Relaxed structures: ZnN6

In ZnN6, a fraction x of the Zn atoms was replaced by Cd. Every composition used one cell of 14 atoms with 2 of these sites, and the atoms and the lattice relaxed.

ZnN6 (C2), relaxed in SOGGA (VASP):
{"group": "C2", "cell": {"a": 11.032, "b": 5.536, "c": 7.073, "beta": 115.11}, "sites": [["N", "2a", 0, 0.4211, 0], ["N", "2a", 0, 0.6285, 0], ["N", "2a", 0, 0.8497, 0], ["N", "2b", 0, 0.1729, 0.5], ["N", "4c", 0.0841, 0.1827, 0.6716], ["N", "4c", 0.1611, 0.6632, 0.4954], ["N", "4c", 0.1924, 0.6804, 0.6719], ["N", "4c", 0.2229, 0.7042, 0.8585], ["Zn", "4c", 0.1406, 0.9997, 0.9316]]}

ZnCdN12 (P1), relaxed in r2SCAN (VASP):
14
Lattice="5.6523 -2.5238 -0.1939 5.9061 3.0377 -0.4013 -3.376 -0.3731 6.6824" pbc="T T T"
N 5.602 1.975 -0.331
Zn 9.529 0.325 0.022
N 2.686 1.396 0.919
N 3.858 -1.491 1.948
N 2.679 1.286 2.13
N 4.249 -1.657 3.047
N 6.066 0.949 3.033
N 2.69 1.198 3.274
N 4.668 -1.737 4.137
N 5.734 0.977 4.131
N 5.352 1.038 5.284
N 2.258 -0.721 5.955
Cd -1.901 -0.187 6.142
N 2.253 0.412 6.152

ZnCdN12 (P1), relaxed in PBEsol (VASP):
14
Lattice="5.7149 -2.5251 -0.068 5.9537 3.0039 -0.2008 -3.224 -0.2802 6.6529" pbc="T T T"
N 5.695 2.007 -0.166
Zn 9.671 0.341 0.283
N 2.777 1.373 0.988
N 3.897 -1.509 2.048
N 2.728 1.236 2.2
N 4.309 -1.643 3.145
N 6.192 0.966 3.234
N 2.704 1.129 3.345
N 4.75 -1.684 4.232
N 5.925 1.022 4.352
N 5.607 1.113 5.526
N 2.527 -0.621 6.213
Cd -1.666 -0.061 6.197
N 2.512 0.525 6.349

ZnCdN12 (P1), relaxed in SOGGA (VASP):
14
Lattice="5.7196 -2.5279 -0.0304 5.9485 2.9856 -0.1336 -3.166 -0.2414 6.6192" pbc="T T T"
N 5.698 1.995 -0.105
Zn 9.68 0.331 0.365
N 2.782 1.361 1.014
N 3.888 -1.513 2.068
N 2.724 1.217 2.225
N 4.317 -1.632 3.161
N 6.263 1.005 3.282
N 2.691 1.101 3.369
N 4.772 -1.656 4.242
N 5.993 1.053 4.4
N 5.672 1.137 5.574
Cd -1.594 -0.023 6.185
N 2.594 -0.597 6.271
N 2.576 0.551 6.391

ZnCdN12 (P1), relaxed in HSE06 (VASP):
14
Lattice="5.8617 -2.6408 0.002 6.0652 3.048 -0.0384 -3.1689 -0.1617 6.636" pbc="T T T"
N 5.851 2.087 -0.02
Zn 9.924 0.268 0.465
N 2.861 1.371 1.035
N 3.943 -1.635 2.119
N 2.758 1.216 2.237
N 4.381 -1.71 3.2
N 2.679 1.088 3.363
N 6.447 1.052 3.41
N 4.834 -1.702 4.271
N 6.202 1.116 4.519
N 5.914 1.215 5.695
Cd -1.482 -0.004 6.233
N 2.782 -0.414 6.44
N 2.738 0.719 6.526

CdN6 (C2), relaxed in r2SCAN (VASP):
{"group": "C2", "cell": {"a": 13.889, "b": 5.365, "c": 5.418, "beta": 101.77}, "sites": [["Cd", "4c", 0.1413, 0.0203, 0.9869], ["N", "2a", 0, 0.3678, 0], ["N", "2a", 0, 0.5838, 0], ["N", "2a", 0, 0.8069, 0], ["N", "2b", 0, 0.1603, 0.5], ["N", "4c", 0.0855, 0.1635, 0.5806], ["N", "4c", 0.1872, 0.7066, 0.3649], ["N", "4c", 0.2065, 0.7075, 0.5821], ["N", "4c", 0.2239, 0.709, 0.8093]]}

CdN6 (C2), relaxed in PBEsol (VASP):
{"group": "C2", "cell": {"a": 13.922, "b": 5.455, "c": 5.516, "beta": 104.01}, "sites": [["Cd", "4c", 0.1417, 0.9961, 0.9892], ["N", "2a", 0, 0.3643, 0], ["N", "2a", 0, 0.577, 0], ["N", "2a", 0, 0.7981, 0], ["N", "2b", 0, 0.1517, 0.5], ["N", "4c", 0.0851, 0.1557, 0.6007], ["N", "4c", 0.1902, 0.7247, 0.3708], ["N", "4c", 0.2117, 0.7231, 0.587], ["N", "4c", 0.2319, 0.721, 0.8123]]}

CdN6 (C2), relaxed in SOGGA (VASP):
{"group": "C2", "cell": {"a": 13.9, "b": 5.429, "c": 5.495, "beta": 103.82}, "sites": [["Cd", "4c", 0.1414, 0.9984, 0.9897], ["N", "2a", 0, 0.3621, 0], ["N", "2a", 0, 0.576, 0], ["N", "2a", 0, 0.798, 0], ["N", "2b", 0, 0.1519, 0.5], ["N", "4c", 0.0853, 0.156, 0.5993], ["N", "4c", 0.1897, 0.7243, 0.3696], ["N", "4c", 0.2112, 0.7228, 0.5865], ["N", "4c", 0.2313, 0.7209, 0.8124]]}

CdN6 (C2), relaxed in HSE06 (VASP):
{"group": "C2", "cell": {"a": 14.006, "b": 5.742, "c": 5.608, "beta": 104.81}, "sites": [["Cd", "4c", 0.145, 0.9805, 0.9837], ["N", "2a", 0, 0.4035, 0], ["N", "2a", 0, 0.6024, 0], ["N", "2a", 0, 0.8127, 0], ["N", "2b", 0, 0.1434, 0.5], ["N", "4c", 0.0835, 0.147, 0.6062], ["N", "4c", 0.1935, 0.7238, 0.3819], ["N", "4c", 0.2144, 0.7192, 0.5926], ["N", "4c", 0.2347, 0.715, 0.814]]}
